Relaxed structures: P6/mmm ZrB2(0001) on R-3 CaSnO3(0001)

3 cells of ZrB2(0001) on 1 of CaSnO3(0001), with [01-10] along [1-210]; the film is strained by +0.4% and +0.4% in the plane and −0.1% along its normal. The learned potential PET-MAD placed the film on the substrate, for up to three pairs of terminations. DFT then relaxed up to 6 Å on each side of the interface, with the rest of the substrate held and the rest of the film rigid, and the same atoms of each slab alone.

The interface (24 B, 8 Ca, 24 O, 8 Sn and 12 Zr atoms), relaxed in r2SCAN+rVV10:
76
Lattice="5.5036 0 0 -2.7518 4.7662 0 0 0 46.08" pbc="T T F"
Ca -2.751 4.766 6.586
O 3.435 0.041 7.253
O 1.07 1.768 7.256
O 3.75 2.955 7.256
Sn 0.001 3.176 8.277
Sn 2.752 1.588 8.492
O -0.977 1.83 9.562
O 1.655 3.001 9.563
O -0.673 4.697 9.565
Ca -2.75 4.765 10.513
Ca 0 3.178 11.391
O 3.876 0.171 12.328
O 0.962 1.324 12.328
O 3.418 3.271 12.328
Sn 2.752 1.589 13.301
Sn 0 0 13.682
O 1.79 0.264 14.655
O 4.38 1.418 14.655
O 2.086 3.084 14.655
Ca 0 3.178 15.592
Ca 2.752 1.589 16.475
O 0.666 1.683 17.413
O -1.628 3.348 17.413
O 0.962 4.502 17.413
Sn 0 0 18.386
Sn 0 3.178 18.766
O -0.666 1.495 19.74
O 1.79 3.442 19.74
O -1.124 4.596 19.74
Ca 2.751 1.588 20.879
Ca 5.503 0 21.4
O 3.847 0.443 22.778
O 1.212 1.208 22.777
O 3.194 3.111 22.779
Sn -0.002 3.179 23.358
Sn 2.749 1.588 24.06
Ca 2.748 4.764 24.404
O 2.124 0.007 25.213
O 4.428 1.835 25.219
O 1.697 2.915 25.221
Zr -0.914 1.598 27.271
Zr 1.836 3.174 27.281
Zr -0.894 4.757 27.268
B 0.926 1.584 29.025
B 2.762 1.587 29.03
B -1.828 3.177 29.028
B 0.01 3.176 29.031
B -2.741 4.766 29.042
B 0.93 4.764 29.028
Zr -0.908 1.587 30.814
Zr 1.845 3.176 30.813
Zr -0.907 4.764 30.814
B 0.927 1.587 32.568
B 2.762 1.587 32.568
B -1.824 3.176 32.568
B 0.01 3.176 32.568
B -2.742 4.765 32.568
B 0.927 4.765 32.568
Zr -0.907 1.587 34.341
Zr 1.845 3.176 34.341
Zr -0.907 4.765 34.341
B 0.927 1.586 36.1
B 2.761 1.586 36.1
B -1.825 3.175 36.1
B 0.01 3.175 36.1
B -2.742 4.764 36.1
B 0.927 4.764 36.1
Zr -0.908 1.585 37.886
Zr 1.843 3.174 37.886
Zr -0.908 4.762 37.886
B 0.927 1.586 39.512
B 2.761 1.583 39.514
B -1.825 3.175 39.512
B 0.009 3.172 39.514
B -2.742 4.761 39.514
B 0.927 4.763 39.512

The strained slab of P6/mmm ZrB2(0001) alone (24 B and 12 Zr atoms), relaxed in r2SCAN+rVV10:
36
Lattice="5.5036 0 0 -2.7518 4.7662 0 0 0 25.6" pbc="T T F"
Zr -0.909 1.586 6.723
Zr 1.843 3.175 6.723
Zr -0.909 4.763 6.723
B 0.925 1.585 8.415
B 2.761 1.587 8.415
B -1.827 3.174 8.415
B 0.009 3.176 8.415
B -2.743 4.764 8.415
B 0.925 4.763 8.415
Zr -0.909 1.586 10.188
Zr 1.843 3.175 10.188
Zr -0.909 4.763 10.188
B 0.925 1.586 11.955
B 2.76 1.586 11.955
B -1.826 3.175 11.955
B 0.008 3.175 11.955
B -2.744 4.763 11.955
B 0.925 4.763 11.955
Zr -0.909 1.586 13.728
Zr 1.843 3.175 13.728
Zr -0.909 4.763 13.728
B 0.925 1.585 15.487
B 2.76 1.585 15.487
B -1.827 3.174 15.487
B 0.008 3.174 15.487
B -2.744 4.763 15.487
B 0.925 4.763 15.487
Zr -0.91 1.584 17.273
Zr 1.842 3.172 17.273
Zr -0.91 4.761 17.273
B 0.925 1.585 18.9
B 2.759 1.582 18.901
B -1.827 3.173 18.9
B 0.008 3.17 18.901
B -2.744 4.759 18.901
B 0.925 4.762 18.9
